Relaxed surfaces of Sn4WO11 (P-1)

Miller indices refer to the conventional cell with roughly a = 14.4 Å, b = 4.8 Å, c = 5.6 Å, alpha = 90.4°, beta = 83.1°, gamma = 81.1°. A slab's termination, or an adsorbate's site, needn't be the most stable one. Unless it was free, the lattice is the bulk crystal's, which may come from another functional.

A (100) slab (22 O, 8 Sn and 2 W atoms), relaxed in r2SCAN:
32
Lattice="4.8114 0 0 -0.0416 5.6235 0 0 0 28.6826" pbc="T T F"
O 3.111 5.222 7.44
O 0.823 4.061 8.34
O 1.165 1.22 8.408
W 2.093 5.337 8.796
Sn 4.646 2.56 9.171
O 3.572 0.899 9.817
O 3.105 3.743 9.786
O 1.273 5.202 10.843
O 0.679 2.404 10.973
Sn 4.604 0.696 11.667
Sn 2.192 3.577 11.685
O 3.114 1.891 12.472
O 3.694 4.679 12.483
O 0.716 0.622 13.529
O 1.314 3.448 13.557
Sn 2.221 1.771 14.341
Sn 4.606 4.583 14.341
O 3.128 0.094 15.125
O 3.725 2.92 15.154
O 1.328 1.652 16.21
O 0.706 4.487 16.2
Sn 4.649 2.847 17.015
Sn 2.209 5.59 16.998
O 3.763 1.139 17.71
O 3.127 3.964 17.84
O 0.869 2.644 18.866
O 1.295 5.423 18.896
Sn 4.607 0.983 19.511
W 2.308 3.829 19.887
O 3.277 2.323 20.274
O 3.577 5.105 20.343
O 1.29 3.944 21.243
